HgGaSbS (R3m)

HgGaSbS was modelled from HgGaSbTe (R3m; itself a constructed crystal) by replacing Te by S.

How was it computed?
VASP relaxed the cell in r2SCAN, with PBE PAW potentials (S, Ga_d, Sb, Hg), a 450 eV cutoff, Gaussian smearing of 0.02 eV. A copy was also relaxed with the hybrid HSE06 (VASP) and PBEsol (VASP).

Computing times, on virtual CPUs of a shared Intel Xeon server
Method | k-points | One run
r2SCAN (VASP) | 8×8×8 | 2.1 min on 1 CPU
PBEsol (VASP) | 8×8×8 | 44 s on 1 CPU
HSE06 (VASP) | 4×4×4 | 2.6 min on 12 CPUs
r2SCAN50 (VASP) | 4×4×4 | 2 min on 16 CPUs
One run is the wall time to compute the 4-atom cell from scratch, at fixed geometry with those k-points, plus any analysis of its bands, orbitals and charges, which differs between methods. Semilocal runs correct the energies, forces and stresses of HSE06 (VASP) and r2SCAN50 (VASP) for a coarse k-mesh, and a single run's time leaves them out.

Spin-orbit coupling is left out of the properties listed below, though the crystal holds Hg and Sb. The formation energy's elemental references include the S8 molecule. The HSE06 k-mesh is coarse, which can put its gap about 0.1 eV off.

Where are the atoms?
data_HgGaSbS
_symmetry_space_group_name_H-M 'R3m'
_symmetry_Int_Tables_number 160
_cell_length_a 4.286
_cell_length_b 4.286
_cell_length_c 20.804
_cell_angle_alpha 90
_cell_angle_beta 90
_cell_angle_gamma 120
loop_
_atom_site_label
_atom_site_fract_x
_atom_site_fract_y
_atom_site_fract_z
Ga1 0 0 0.5001
Sb1 0 0 0.1248
S1 0 0 0.6105
Hg1 0 0 0.994

What is known of its stability?
At 0 K, PBEsol finds no imaginary vibration at the zone centre.

What does the calculation predict?
Property | Method and value
Band gap (eV) | r2SCAN gives 0.00, HSE06 gives 0.27, PBEsol gives 0.00
Formation energy (eV/atom) | r2SCAN gives −0.286, HSE06 gives −0.298, PBEsol gives −0.210
Volume per atom (Å³) | r2SCAN gives 27.58, HSE06 gives 27.54, PBEsol gives 27.04
Bulk modulus (GPa) | r2SCAN gives 53, PBEsol gives 53
Shear modulus (GPa) | r2SCAN gives 26, PBEsol gives 24
Debye temperature from elasticity (K) | r2SCAN gives 221, PBEsol gives 213

It has no band gap in r2SCAN. r2SCAN50 typically makes a semiconductor's gap 2.2 eV too wide. The hybrid r2SCAN50 in the program VASP disagrees on the band gap, giving 2.42 eV.